Relaxed structures from a DFT study of H at the coincidence interface of Rh(111) with two sheets of graphene

They can include metastable forms and reference structures, such as a clean host or a free molecule. Learned potentials proposed many of the starting structures, and made any amorphous part.

A slab (C64HRh91), relaxed in r2SCAN+rVV10 with the first 45 atoms held:
156
Lattice="9.3746 2.3196 0 -6.6962 6.9589 0 0 0 32.23" pbc="T T F"
C -3.356 3.497 9.67
C 5.347 3.485 9.67
C 4 3.873 9.671
C 6.356 4.457 9.671
C 3.663 5.233 9.67
C 4.673 6.205 9.671
C 5.68 2.144 9.925
C 3.005 2.914 9.928
C 7.684 4.075 9.928
C -2.361 4.456 9.925
C 2.336 5.615 9.925
C 4.34 7.546 9.928
C 4.676 1.186 10.109
C 3.344 1.572 10.128
C 7.012 1.767 10.12
C -0.698 2.72 10.128
C 8.012 2.727 10.109
C 1.674 3.304 10.109
C -1.03 4.066 10.109
C 1.343 4.65 10.12
C -2.7 5.798 10.12
C -4.032 6.185 10.109
C 2.008 6.963 10.109
C 3.008 7.923 10.128
C 2.346 0.584 10.385
C 0.992 0.979 10.434
C 0.657 2.349 10.385
C 9.347 2.323 10.385
C -0.012 5.023 10.369
C -0.347 6.391 10.406
C -1.7 6.785 10.369
C 0.67 7.366 10.369
Rh 0.968 2.531 12.643
Rh 9.034 2.502 12.643
Rh -0.329 4.842 12.638
Rh -4.348 7.182 12.643
Rh -1.699 7.15 12.638
Rh 0.985 7.182 12.638
Rh -1.703 2.513 12.715
Rh 3.668 2.546 12.715
Rh 6.334 2.536 12.712
Rh -3.027 4.827 12.712
Rh 5.01 4.845 12.739
Rh 2.348 4.853 12.712
Rh 3.69 7.157 12.715
C -3.278 3.429 6.533
C 5.426 3.428 6.537
C 5.092 4.782 6.5
C 3.752 5.169 6.525
C -1.605 1.689 6.613
C 4.422 2.462 6.585
C 3.083 2.849 6.601
C -1.94 3.043 6.591
C 6.765 3.042 6.593
C 2.747 4.202 6.579
C 1.409 4.589 6.649
C -3.613 4.783 6.579
C -4.953 5.169 6.594
C 3.417 6.522 6.574
C 2.079 6.908 6.647
C -0.266 1.303 6.675
C 2.079 1.883 6.667
C 0.739 2.269 6.681
C 0.404 3.622 6.675
C -0.936 4.008 6.657
C -1.27 5.362 6.678
C -2.61 5.748 6.65
C 1.074 5.942 6.673
C -0.265 6.328 6.704
C -5.287 6.521 6.662
C -6.627 6.908 6.678
C -2.944 7.102 6.669
C -4.283 7.488 6.674
C -0.601 7.682 6.681
C -1.94 8.069 6.655
C 1.743 8.262 6.673
C 0.404 8.649 6.659
Rh -1.675 4.08 14.85
Rh 0.987 4.06 14.84
Rh -3.033 6.402 14.84
Rh -0.346 6.391 14.84
Rh 2.319 6.397 14.85
Rh 1.006 8.713 14.841
Rh -0.337 1.75 14.86
Rh 2.325 1.746 14.86
Rh 5.012 1.739 14.85
Rh 3.66 4.064 14.858
Rh 6.361 4.067 14.859
Rh -5.705 6.401 14.859
Rh 5.007 6.404 14.858
Rh 0.992 0.979 17.025
Rh 3.676 0.979 17.021
Rh -3.028 3.3 17.02
Rh -0.35 3.304 17.02
Rh 2.332 3.3 17.023
Rh 5.011 3.3 17.021
Rh 7.686 3.299 17.024
Rh -4.365 5.617 17.024
Rh -1.688 5.62 17.014
Rh 0.991 5.618 17.014
Rh 3.671 5.617 17.02
Rh -0.347 7.939 17.015
Rh 2.327 7.933 17.021
Rh -1.683 2.523 19.218
Rh 0.991 2.524 19.22
Rh 3.667 2.527 19.219
Rh 6.352 2.523 19.218
Rh 9.032 2.526 19.22
Rh -3.025 4.85 19.215
Rh -0.348 4.844 19.212
Rh 2.327 4.846 19.212
Rh 5.01 4.848 19.211
Rh -4.365 7.167 19.222
Rh -1.688 7.166 19.213
Rh 0.993 7.164 19.214
Rh 3.673 7.169 19.22
Rh -0.349 1.755 21.415
Rh 2.332 1.754 21.416
Rh 5.012 1.754 21.411
Rh -1.686 4.074 21.411
Rh 0.993 4.075 21.412
Rh 3.672 4.072 21.41
Rh 6.349 4.073 21.411
Rh -5.703 6.392 21.421
Rh -3.023 6.392 21.417
Rh -0.345 6.393 21.408
Rh 2.334 6.392 21.411
Rh 5.012 6.391 21.417
Rh 0.991 8.711 21.412
Rh 0.994 0.979 23.584
Rh 3.67 0.978 23.584
Rh -3.025 3.303 23.583
Rh -0.347 3.302 23.582
Rh 2.332 3.3 23.582
Rh 5.01 3.302 23.582
Rh 7.69 3.299 23.585
Rh -4.364 5.62 23.595
Rh -1.686 5.62 23.584
Rh 0.993 5.621 23.583
Rh 3.672 5.621 23.582
Rh -0.348 7.938 23.585
Rh 2.334 7.938 23.584
Rh -1.687 2.528 25.732
Rh 0.99 2.528 25.731
Rh 3.669 2.527 25.731
Rh 6.348 2.527 25.732
Rh 9.014 2.534 25.728
Rh -0.346 4.847 25.731
Rh 2.331 4.846 25.73
Rh 5.011 4.832 25.728
Rh -1.675 7.176 25.729
Rh 0.993 7.166 25.732
Rh -2.998 4.835 25.768
Rh 3.646 7.149 25.769
Rh -4.368 7.196 25.768
H -4.368 5.617 26.717

A slab (C64HRh91), relaxed in r2SCAN+rVV10 with the first 45 atoms held:
156
Lattice="9.3746 2.3196 0 -6.6962 6.9589 0 0 0 32.23" pbc="T T F"
C -3.356 3.497 9.67
C 5.347 3.485 9.67
C 4 3.873 9.671
C 6.356 4.457 9.671
C 3.663 5.233 9.67
C 4.673 6.205 9.671
C 5.68 2.144 9.925
C 3.005 2.914 9.928
C 7.684 4.075 9.928
C -2.361 4.456 9.925
C 2.336 5.615 9.925
C 4.34 7.546 9.928
C 4.676 1.186 10.109
C 3.344 1.572 10.128
C 7.012 1.767 10.12
C -0.698 2.72 10.128
C 8.012 2.727 10.109
C 1.674 3.304 10.109
C -1.03 4.066 10.109
C 1.343 4.65 10.12
C -2.7 5.798 10.12
C -4.032 6.185 10.109
C 2.008 6.963 10.109
C 3.008 7.923 10.128
C 2.346 0.584 10.385
C 0.992 0.979 10.434
C 0.657 2.349 10.385
C 9.347 2.323 10.385
C -0.012 5.023 10.369
C -0.347 6.391 10.406
C -1.7 6.785 10.369
C 0.67 7.366 10.369
Rh 0.968 2.531 12.643
Rh 9.034 2.502 12.643
Rh -0.329 4.842 12.638
Rh -4.348 7.182 12.643
Rh -1.699 7.15 12.638
Rh 0.985 7.182 12.638
Rh -1.703 2.513 12.715
Rh 3.668 2.546 12.715
Rh 6.334 2.536 12.712
Rh -3.027 4.827 12.712
Rh 5.01 4.845 12.739
Rh 2.348 4.853 12.712
Rh 3.69 7.157 12.715
H 4.83 4.784 4.919
C 4.839 4.787 6.038
C 5.184 3.408 6.447
C 5.867 5.774 6.437
C 3.476 5.183 6.456
C 4.183 2.468 6.604
C 2.831 2.853 6.605
C 6.509 3.043 6.584
C -2.192 3.057 6.578
C 7.525 4.014 6.574
C 2.499 4.218 6.608
C -3.854 4.784 6.587
C 3.163 6.52 6.598
C 4.172 7.498 6.588
C -0.521 1.311 6.687
C 1.834 1.893 6.708
C 0.489 2.278 6.728
C -5.535 6.521 6.697
C -4.529 7.494 6.734
C 2.497 9.232 6.722
C 4.51 1.118 6.784
C 6.849 1.697 6.772
C 0.155 3.627 6.787
C -1.187 4.015 6.767
C 1.162 4.597 6.788
C -1.52 5.366 6.837
C -2.858 5.751 6.772
C 0.827 5.948 6.85
C 1.831 6.912 6.782
C -3.194 7.108 6.791
C -0.849 7.69 6.844
C 1.495 8.269 6.783
C -0.515 6.335 6.897
Rh 5.012 1.739 14.85
Rh -1.675 4.081 14.85
Rh 0.987 4.059 14.84
Rh -3.033 6.403 14.84
Rh -0.346 6.392 14.841
Rh 2.319 6.397 14.85
Rh 1.006 8.713 14.84
Rh -0.337 1.749 14.86
Rh 2.325 1.746 14.86
Rh 3.661 4.064 14.859
Rh 6.362 4.068 14.859
Rh -5.705 6.401 14.86
Rh 5.008 6.404 14.859
Rh 0.992 0.98 17.025
Rh 3.676 0.979 17.021
Rh -3.028 3.3 17.02
Rh -0.35 3.305 17.02
Rh 2.332 3.3 17.024
Rh 5.011 3.301 17.021
Rh 7.687 3.3 17.024
Rh -4.365 5.618 17.023
Rh -1.687 5.619 17.014
Rh 0.992 5.618 17.014
Rh 3.671 5.617 17.02
Rh -0.347 7.939 17.014
Rh 2.327 7.934 17.02
Rh -1.684 2.524 19.218
Rh 0.991 2.525 19.221
Rh 3.668 2.526 19.219
Rh 6.352 2.523 19.214
Rh 9.031 2.527 19.221
Rh -0.348 4.845 19.213
Rh 2.328 4.846 19.214
Rh 5.01 4.846 19.211
Rh -3.023 4.85 19.214
Rh -4.365 7.168 19.221
Rh -1.686 7.167 19.213
Rh 0.994 7.165 19.213
Rh 3.672 7.169 19.219
Rh -0.347 1.754 21.417
Rh 2.334 1.755 21.418
Rh 5.012 1.754 21.413
Rh -1.685 4.073 21.413
Rh 0.994 4.075 21.413
Rh 3.673 4.074 21.413
Rh 6.35 4.073 21.412
Rh -5.702 6.392 21.418
Rh -3.022 6.392 21.413
Rh -0.345 6.393 21.412
Rh 2.333 6.393 21.413
Rh 5.012 6.392 21.413
Rh 0.993 8.712 21.413
Rh 0.994 0.981 23.585
Rh 3.673 0.981 23.585
Rh -3.024 3.301 23.583
Rh -0.346 3.302 23.585
Rh 2.333 3.301 23.585
Rh 5.011 3.3 23.584
Rh 7.689 3.3 23.586
Rh -4.363 5.62 23.585
Rh -1.684 5.62 23.586
Rh 0.993 5.621 23.586
Rh 3.672 5.621 23.583
Rh -0.346 7.939 23.586
Rh 2.332 7.94 23.585
Rh -1.686 2.528 25.734
Rh 0.993 2.529 25.734
Rh 3.671 2.529 25.734
Rh 6.349 2.529 25.734
Rh 9.028 2.529 25.734
Rh -3.025 4.848 25.734
Rh -0.347 4.848 25.735
Rh 2.332 4.849 25.734
Rh 5.01 4.848 25.733
Rh -4.365 7.168 25.734
Rh -1.687 7.168 25.735
Rh 0.993 7.168 25.735
Rh 3.672 7.168 25.734

A slab (C64Rh91), relaxed in r2SCAN+rVV10 with the first 45 atoms held:
155
Lattice="9.3746 2.3196 0 -6.6962 6.9589 0 0 0 32.23" pbc="T T F"
C -3.356 3.497 9.67
C 5.347 3.485 9.67
C 4 3.873 9.671
C 6.356 4.457 9.671
C 3.663 5.233 9.67
C 4.673 6.205 9.671
C 5.68 2.144 9.925
C 3.005 2.914 9.928
C 7.684 4.075 9.928
C -2.361 4.456 9.925
C 2.336 5.615 9.925
C 4.34 7.546 9.928
C 4.676 1.186 10.109
C 3.344 1.572 10.128
C 7.012 1.767 10.12
C -0.698 2.72 10.128
C 8.012 2.727 10.109
C 1.674 3.304 10.109
C -1.03 4.066 10.109
C 1.343 4.65 10.12
C -2.7 5.798 10.12
C -4.032 6.185 10.109
C 2.008 6.963 10.109
C 3.008 7.923 10.128
C 2.346 0.584 10.385
C 0.992 0.979 10.434
C 0.657 2.349 10.385
C 9.347 2.323 10.385
C -0.012 5.023 10.369
C -0.347 6.391 10.406
C -1.7 6.785 10.369
C 0.67 7.366 10.369
Rh 0.968 2.531 12.643
Rh 9.034 2.502 12.643
Rh -0.329 4.842 12.638
Rh -4.348 7.182 12.643
Rh -1.699 7.15 12.638
Rh 0.985 7.182 12.638
Rh -1.703 2.513 12.715
Rh 3.668 2.546 12.715
Rh 6.334 2.536 12.712
Rh -3.027 4.827 12.712
Rh 5.01 4.845 12.739
Rh 2.348 4.853 12.712
Rh 3.69 7.157 12.715
C 5.357 3.445 6.534
C 5.022 4.799 6.501
C 3.682 5.185 6.531
C 6.027 5.766 6.531
C 4.352 2.479 6.586
C 3.013 2.865 6.605
C -2.008 3.059 6.584
C 6.696 3.059 6.586
C 7.701 4.025 6.606
C 2.678 4.219 6.584
C -3.683 4.799 6.581
C 3.348 6.539 6.582
C 4.353 7.505 6.601
C -0.335 1.319 6.671
C 2.009 1.9 6.67
C 0.67 2.286 6.681
C 0.335 3.639 6.673
C -1.005 4.025 6.652
C 1.34 4.605 6.652
C -1.34 5.378 6.675
C -2.679 5.764 6.651
C 1.005 5.958 6.675
C -0.335 6.345 6.702
C -5.357 6.538 6.668
C 2.01 6.925 6.651
C -3.013 7.118 6.672
C -4.352 7.505 6.679
C -0.67 7.699 6.677
C -2.009 8.085 6.654
C 1.674 8.278 6.673
C 0.335 8.665 6.654
C 2.678 9.244 6.679
Rh 5.012 1.739 14.85
Rh -1.675 4.08 14.85
Rh 0.987 4.06 14.84
Rh -3.033 6.403 14.84
Rh -0.346 6.392 14.841
Rh 2.319 6.397 14.85
Rh 1.006 8.713 14.84
Rh -0.337 1.749 14.86
Rh 2.325 1.746 14.86
Rh 3.661 4.064 14.859
Rh 6.362 4.068 14.859
Rh -5.705 6.401 14.86
Rh 5.008 6.404 14.859
Rh 0.992 0.98 17.024
Rh 3.677 0.979 17.02
Rh -3.028 3.3 17.02
Rh -0.35 3.305 17.02
Rh 2.332 3.3 17.023
Rh 5.011 3.301 17.021
Rh 7.687 3.3 17.023
Rh -4.365 5.617 17.023
Rh -1.687 5.619 17.014
Rh 0.992 5.618 17.014
Rh 3.671 5.617 17.02
Rh -0.347 7.939 17.014
Rh 2.327 7.934 17.02
Rh -1.684 2.524 19.218
Rh 0.992 2.525 19.221
Rh 3.668 2.526 19.218
Rh 6.352 2.523 19.214
Rh 9.031 2.527 19.22
Rh -0.347 4.845 19.213
Rh 2.328 4.846 19.213
Rh 5.01 4.846 19.211
Rh -3.023 4.85 19.214
Rh -4.365 7.168 19.221
Rh -1.686 7.167 19.213
Rh 0.994 7.165 19.213
Rh 3.673 7.169 19.218
Rh -0.346 1.754 21.417
Rh 2.334 1.755 21.417
Rh 5.012 1.754 21.412
Rh -1.685 4.073 21.412
Rh 0.994 4.075 21.412
Rh 3.673 4.074 21.412
Rh 6.35 4.073 21.412
Rh -5.701 6.392 21.417
Rh -3.022 6.392 21.412
Rh -0.345 6.393 21.411
Rh 2.334 6.393 21.412
Rh 5.012 6.392 21.412
Rh 0.993 8.711 21.413
Rh 0.994 0.981 23.585
Rh 3.673 0.981 23.584
Rh -3.024 3.3 23.583
Rh -0.345 3.302 23.584
Rh 2.333 3.301 23.585
Rh 5.011 3.3 23.583
Rh 7.689 3.3 23.585
Rh -4.362 5.62 23.585
Rh -1.684 5.62 23.585
Rh 0.993 5.621 23.585
Rh 3.672 5.621 23.583
Rh -0.346 7.939 23.585
Rh 2.332 7.939 23.584
Rh -1.686 2.528 25.733
Rh 0.993 2.529 25.733
Rh 3.671 2.529 25.733
Rh 6.349 2.529 25.733
Rh 9.028 2.529 25.733
Rh -3.025 4.847 25.733
Rh -0.347 4.848 25.734
Rh 2.332 4.849 25.733
Rh 5.01 4.848 25.733
Rh -4.364 7.168 25.733
Rh -1.686 7.168 25.734
Rh 0.993 7.168 25.734
Rh 3.672 7.168 25.733

A slab (C64HRh91), relaxed in r2SCAN+rVV10 with the first 45 atoms held:
156
Lattice="9.3746 2.3196 0 -6.6962 6.9589 0 0 0 32.23" pbc="T T F"
C -3.356 3.497 9.67
C 5.347 3.485 9.67
C 4 3.873 9.671
C 6.356 4.457 9.671
C 3.663 5.233 9.67
C 4.673 6.205 9.671
C 5.68 2.144 9.925
C 3.005 2.914 9.928
C 7.684 4.075 9.928
C -2.361 4.456 9.925
C 2.336 5.615 9.925
C 4.34 7.546 9.928
C 4.676 1.186 10.109
C 3.344 1.572 10.128
C 7.012 1.767 10.12
C -0.698 2.72 10.128
C 8.012 2.727 10.109
C 1.674 3.304 10.109
C -1.03 4.066 10.109
C 1.343 4.65 10.12
C -2.7 5.798 10.12
C -4.032 6.185 10.109
C 2.008 6.963 10.109
C 3.008 7.923 10.128
C 2.346 0.584 10.385
C 0.992 0.979 10.434
C 0.657 2.349 10.385
C 9.347 2.323 10.385
C -0.012 5.023 10.369
C -0.347 6.391 10.406
C -1.7 6.785 10.369
C 0.67 7.366 10.369
Rh 0.968 2.531 12.643
Rh 9.034 2.502 12.643
Rh -0.329 4.842 12.638
Rh -4.348 7.182 12.643
Rh -1.699 7.15 12.638
Rh 0.985 7.182 12.638
Rh -1.703 2.513 12.715
Rh 3.668 2.546 12.715
Rh 6.334 2.536 12.712
Rh -3.027 4.827 12.712
Rh 5.01 4.845 12.739
Rh 2.348 4.853 12.712
Rh 3.69 7.157 12.715
H 3.64 5.21 4.925
C 3.691 5.197 6.042
C 5.071 4.799 6.388
C 5.386 3.46 6.521
C 2.683 4.21 6.48
C 6.052 5.764 6.519
C 3.364 6.571 6.476
C 4.376 2.483 6.56
C 3.029 2.878 6.602
C 1.369 4.606 6.641
C -3.657 4.81 6.556
C 1.026 5.967 6.641
C 2.041 6.937 6.638
C 4.367 7.513 6.597
C -1.65 1.714 6.739
C -1.986 3.064 6.683
C 6.721 3.07 6.684
C -0.982 4.033 6.748
C -1.316 5.384 6.714
C -2.66 5.768 6.674
C -0.306 6.352 6.718
C -2.992 7.127 6.721
C -0.645 7.709 6.715
C -1.987 8.1 6.677
C 0.357 8.673 6.749
C -0.312 1.327 6.839
C 2.033 1.91 6.784
C 0.694 2.294 6.828
C 0.36 3.646 6.779
C -5.334 6.543 6.781
C -4.327 7.512 6.788
C 1.7 8.286 6.777
C 2.703 9.252 6.826
Rh 5.012 1.739 14.85
Rh -1.675 4.08 14.85
Rh 0.987 4.06 14.84
Rh -3.033 6.403 14.84
Rh -0.346 6.392 14.84
Rh 2.319 6.397 14.849
Rh 1.006 8.713 14.84
Rh -0.337 1.749 14.86
Rh 2.325 1.746 14.859
Rh 3.661 4.064 14.858
Rh 6.362 4.068 14.858
Rh -5.705 6.401 14.859
Rh 5.008 6.404 14.858
Rh 0.992 0.98 17.024
Rh 3.676 0.979 17.02
Rh -3.028 3.3 17.02
Rh -0.35 3.305 17.02
Rh 2.332 3.3 17.023
Rh 5.011 3.301 17.021
Rh 7.687 3.3 17.023
Rh -4.365 5.618 17.023
Rh -1.687 5.619 17.014
Rh 0.992 5.618 17.014
Rh 3.671 5.617 17.02
Rh -0.347 7.939 17.014
Rh 2.327 7.934 17.02
Rh -1.684 2.524 19.218
Rh 0.991 2.525 19.221
Rh 3.668 2.526 19.218
Rh 6.352 2.523 19.214
Rh 9.031 2.527 19.22
Rh -0.348 4.845 19.213
Rh 2.327 4.846 19.213
Rh 5.01 4.846 19.211
Rh -3.023 4.85 19.214
Rh -4.365 7.168 19.221
Rh -1.686 7.167 19.213
Rh 0.994 7.165 19.213
Rh 3.672 7.169 19.218
Rh -0.347 1.754 21.417
Rh 2.334 1.755 21.417
Rh 5.012 1.754 21.412
Rh -1.685 4.073 21.412
Rh 0.993 4.075 21.412
Rh 3.673 4.074 21.412
Rh 6.35 4.073 21.412
Rh -5.702 6.392 21.417
Rh -3.022 6.392 21.412
Rh -0.346 6.393 21.411
Rh 2.333 6.393 21.412
Rh 5.012 6.392 21.412
Rh 0.993 8.711 21.413
Rh 0.994 0.981 23.585
Rh 3.673 0.981 23.584
Rh -3.024 3.3 23.583
Rh -0.346 3.302 23.584
Rh 2.333 3.301 23.585
Rh 5.011 3.3 23.583
Rh 7.689 3.3 23.585
Rh -4.363 5.62 23.585
Rh -1.684 5.62 23.585
Rh 0.993 5.621 23.585
Rh 3.672 5.621 23.583
Rh -0.346 7.939 23.585
Rh 2.332 7.939 23.584
Rh -1.687 2.528 25.733
Rh 0.993 2.529 25.733
Rh 3.671 2.529 25.733
Rh 6.348 2.529 25.733
Rh 9.028 2.529 25.733
Rh -3.025 4.847 25.733
Rh -0.347 4.848 25.734
Rh 2.332 4.849 25.733
Rh 5.01 4.848 25.733
Rh -4.365 7.168 25.733
Rh -1.687 7.168 25.734
Rh 0.993 7.168 25.734
Rh 3.671 7.168 25.733

A slab (C64Rh91), relaxed in r2SCAN+rVV10 with the first 45 atoms held:
155
Lattice="9.3746 2.3196 0 -6.6962 6.9589 0 0 0 32.23" pbc="T T F"
C -3.356 3.497 9.67
C 5.347 3.485 9.67
C 4 3.873 9.671
C 6.356 4.457 9.671
C 3.663 5.233 9.67
C 4.673 6.205 9.671
C 5.68 2.144 9.925
C 3.005 2.914 9.928
C 7.684 4.075 9.928
C -2.361 4.456 9.925
C 2.336 5.615 9.925
C 4.34 7.546 9.928
C 4.676 1.186 10.109
C 3.344 1.572 10.128
C 7.012 1.767 10.12
C -0.698 2.72 10.128
C 8.012 2.727 10.109
C 1.674 3.304 10.109
C -1.03 4.066 10.109
C 1.343 4.65 10.12
C -2.7 5.798 10.12
C -4.032 6.185 10.109
C 2.008 6.963 10.109
C 3.008 7.923 10.128
C 2.346 0.584 10.385
C 0.992 0.979 10.434
C 0.657 2.349 10.385
C 9.347 2.323 10.385
C -0.012 5.023 10.369
C -0.347 6.391 10.406
C -1.7 6.785 10.369
C 0.67 7.366 10.369
Rh 0.968 2.531 12.643
Rh 9.034 2.502 12.643
Rh -0.329 4.842 12.638
Rh -4.348 7.182 12.643
Rh -1.699 7.15 12.638
Rh 0.985 7.182 12.638
Rh -1.703 2.513 12.715
Rh 3.668 2.546 12.715
Rh 6.334 2.536 12.712
Rh -3.027 4.827 12.712
Rh 5.01 4.845 12.739
Rh 2.348 4.853 12.712
Rh 3.69 7.157 12.715
C -3.318 3.57 6.537
C 5.387 3.569 6.526
C 5.052 4.923 6.499
C 3.712 5.309 6.529
C 4.717 1.25 6.646
C -1.644 1.83 6.604
C 4.382 2.603 6.573
C 3.043 2.989 6.591
C -1.979 3.183 6.588
C 6.726 3.183 6.582
C 2.708 4.343 6.575
C 1.37 4.729 6.647
C -3.653 4.923 6.591
C -4.992 5.309 6.609
C 3.378 6.662 6.587
C 0.03 0.09 6.68
C 2.374 0.67 6.675
C -0.306 1.443 6.668
C 7.06 1.83 6.651
C 2.039 2.024 6.66
C 0.699 2.41 6.673
C 0.365 3.763 6.668
C -0.975 4.149 6.655
C -1.31 5.502 6.68
C -2.649 5.888 6.657
C 1.035 6.082 6.675
C -0.305 6.469 6.702
C -5.327 6.662 6.671
C 2.039 7.048 6.654
C -2.983 7.242 6.67
C -0.64 7.823 6.673
C 1.704 8.402 6.674
Rh 5.012 1.739 14.85
Rh -1.675 4.08 14.85
Rh 0.987 4.059 14.84
Rh -3.033 6.403 14.84
Rh -0.346 6.392 14.841
Rh 2.319 6.397 14.85
Rh 1.006 8.713 14.84
Rh -0.337 1.749 14.86
Rh 2.325 1.746 14.86
Rh 3.661 4.064 14.859
Rh 6.362 4.068 14.859
Rh -5.705 6.401 14.86
Rh 5.008 6.404 14.859
Rh 0.992 0.98 17.025
Rh 3.676 0.979 17.021
Rh -3.028 3.3 17.02
Rh -0.35 3.305 17.021
Rh 2.332 3.3 17.024
Rh 5.011 3.301 17.021
Rh 7.687 3.3 17.024
Rh -4.365 5.617 17.023
Rh -1.687 5.619 17.014
Rh 0.992 5.618 17.014
Rh 3.671 5.617 17.02
Rh -0.347 7.939 17.014
Rh 2.327 7.934 17.02
Rh -1.684 2.524 19.218
Rh 0.991 2.525 19.221
Rh 3.668 2.526 19.219
Rh 6.352 2.523 19.214
Rh 9.031 2.527 19.221
Rh -0.348 4.845 19.213
Rh 2.328 4.846 19.214
Rh 5.01 4.846 19.211
Rh -3.023 4.85 19.214
Rh -4.365 7.168 19.221
Rh -1.686 7.167 19.213
Rh 0.994 7.165 19.213
Rh 3.672 7.169 19.218
Rh -0.347 1.754 21.417
Rh 2.334 1.755 21.417
Rh 5.012 1.754 21.412
Rh -1.685 4.073 21.412
Rh 0.994 4.075 21.413
Rh 3.673 4.074 21.413
Rh 6.35 4.073 21.412
Rh -5.702 6.392 21.417
Rh -3.022 6.392 21.413
Rh -0.346 6.393 21.411
Rh 2.333 6.393 21.413
Rh 5.012 6.392 21.413
Rh 0.993 8.712 21.413
Rh 0.994 0.981 23.585
Rh 3.673 0.981 23.585
Rh -3.024 3.3 23.583
Rh -0.346 3.302 23.585
Rh 2.333 3.301 23.585
Rh 5.011 3.3 23.583
Rh 7.689 3.3 23.585
Rh -4.363 5.62 23.585
Rh -1.684 5.62 23.586
Rh 0.993 5.621 23.586
Rh 3.672 5.621 23.583
Rh -0.346 7.939 23.586
Rh 2.332 7.939 23.585
Rh -1.687 2.528 25.734
Rh 0.993 2.529 25.734
Rh 3.671 2.529 25.734
Rh 6.348 2.529 25.734
Rh 9.028 2.529 25.734
Rh -3.025 4.848 25.734
Rh -0.347 4.848 25.734
Rh 2.332 4.849 25.733
Rh 5.01 4.848 25.733
Rh -4.365 7.168 25.734
Rh -1.687 7.168 25.735
Rh 0.993 7.168 25.734
Rh 3.672 7.168 25.734

A slab (C64HRh91), relaxed in r2SCAN+rVV10 with the first 45 atoms held:
156
Lattice="9.3746 2.3196 0 -6.6962 6.9589 0 0 0 32.23" pbc="T T F"
C -3.356 3.497 9.67
C 5.347 3.485 9.67
C 4 3.873 9.671
C 6.356 4.457 9.671
C 3.663 5.233 9.67
C 4.673 6.205 9.671
C 5.68 2.144 9.925
C 3.005 2.914 9.928
C 7.684 4.075 9.928
C -2.361 4.456 9.925
C 2.336 5.615 9.925
C 4.34 7.546 9.928
C 4.676 1.186 10.109
C 3.344 1.572 10.128
C 7.012 1.767 10.12
C -0.698 2.72 10.128
C 8.012 2.727 10.109
C 1.674 3.304 10.109
C -1.03 4.066 10.109
C 1.343 4.65 10.12
C -2.7 5.798 10.12
C -4.032 6.185 10.109
C 2.008 6.963 10.109
C 3.008 7.923 10.128
C 2.346 0.584 10.385
C 0.992 0.979 10.434
C 0.657 2.349 10.385
C 9.347 2.323 10.385
C -0.012 5.023 10.369
C -0.347 6.391 10.406
C -1.7 6.785 10.369
C 0.67 7.366 10.369
Rh 0.968 2.531 12.643
Rh 9.034 2.502 12.643
Rh -0.329 4.842 12.638
Rh -4.348 7.182 12.643
Rh -1.699 7.15 12.638
Rh 0.985 7.182 12.638
Rh -1.703 2.513 12.715
Rh 3.668 2.546 12.715
Rh 6.334 2.536 12.712
Rh -3.027 4.827 12.712
Rh 5.01 4.845 12.739
Rh 2.348 4.853 12.712
Rh 3.69 7.157 12.715
H -3.853 4.828 4.939
C -3.873 4.774 6.056
C 4.473 6.094 6.399
C -2.512 4.366 6.464
C 6.17 4.367 6.493
C 4.819 4.76 6.48
C -4.217 6.134 6.515
C 5.495 2.053 6.639
C -2.197 3.025 6.559
C 6.502 3.024 6.601
C 3.821 3.792 6.639
C -1.535 5.328 6.631
C 3.159 6.489 6.564
C -1.866 6.693 6.621
C -3.216 7.077 6.638
C 2.818 7.851 6.614
C 4.159 2.438 6.684
C 7.843 2.634 6.692
C 2.485 4.177 6.733
C 2.152 5.528 6.71
C -5.541 6.5 6.655
C 0.477 7.268 6.713
C -0.867 7.653 6.677
C 1.487 8.235 6.69
C 0.812 0.89 6.812
C -0.531 1.277 6.777
C 3.153 1.472 6.758
C 1.816 1.858 6.83
C -0.866 2.633 6.754
C 1.481 3.212 6.833
C 0.139 3.598 6.817
C -0.196 4.949 6.776
C 0.811 5.918 6.766
Rh 5.012 1.739 14.85
Rh -1.675 4.08 14.85
Rh 0.987 4.06 14.84
Rh -3.033 6.403 14.84
Rh -0.346 6.392 14.841
Rh 2.319 6.397 14.85
Rh 1.006 8.713 14.84
Rh -0.338 1.749 14.86
Rh 2.325 1.747 14.859
Rh 3.661 4.064 14.859
Rh 6.361 4.068 14.859
Rh -5.705 6.401 14.859
Rh 5.008 6.404 14.859
Rh 0.992 0.98 17.025
Rh 3.676 0.979 17.02
Rh -3.028 3.3 17.02
Rh -0.35 3.305 17.021
Rh 2.332 3.3 17.024
Rh 5.011 3.301 17.021
Rh 7.686 3.3 17.024
Rh -4.365 5.618 17.023
Rh -1.687 5.619 17.014
Rh 0.992 5.618 17.014
Rh 3.671 5.617 17.02
Rh -0.347 7.939 17.014
Rh 2.327 7.934 17.02
Rh -1.684 2.524 19.218
Rh 0.991 2.525 19.221
Rh 3.668 2.526 19.218
Rh 6.352 2.523 19.214
Rh 9.03 2.527 19.221
Rh -0.348 4.845 19.213
Rh 2.328 4.846 19.214
Rh 5.01 4.846 19.211
Rh -3.023 4.85 19.214
Rh -4.365 7.168 19.221
Rh -1.686 7.167 19.213
Rh 0.994 7.165 19.213
Rh 3.672 7.169 19.218
Rh -0.347 1.754 21.417
Rh 2.334 1.755 21.417
Rh 5.012 1.754 21.412
Rh -1.685 4.073 21.412
Rh 0.994 4.075 21.413
Rh 3.673 4.074 21.413
Rh 6.35 4.073 21.412
Rh -5.702 6.392 21.417
Rh -3.022 6.392 21.413
Rh -0.346 6.393 21.411
Rh 2.333 6.393 21.413
Rh 5.012 6.392 21.412
Rh 0.993 8.712 21.413
Rh 0.994 0.981 23.585
Rh 3.673 0.981 23.585
Rh -3.024 3.301 23.583
Rh -0.346 3.302 23.585
Rh 2.333 3.301 23.585
Rh 5.011 3.3 23.583
Rh 7.689 3.3 23.585
Rh -4.363 5.62 23.585
Rh -1.684 5.62 23.586
Rh 0.993 5.621 23.586
Rh 3.672 5.621 23.583
Rh -0.346 7.939 23.586
Rh 2.332 7.939 23.585
Rh -1.687 2.528 25.734
Rh 0.993 2.529 25.733
Rh 3.671 2.529 25.734
Rh 6.348 2.529 25.734
Rh 9.028 2.529 25.734
Rh -3.025 4.847 25.734
Rh -0.347 4.848 25.734
Rh 2.332 4.849 25.733
Rh 5.01 4.848 25.733
Rh -4.365 7.168 25.734
Rh -1.687 7.168 25.735
Rh 0.993 7.168 25.734
Rh 3.671 7.168 25.734
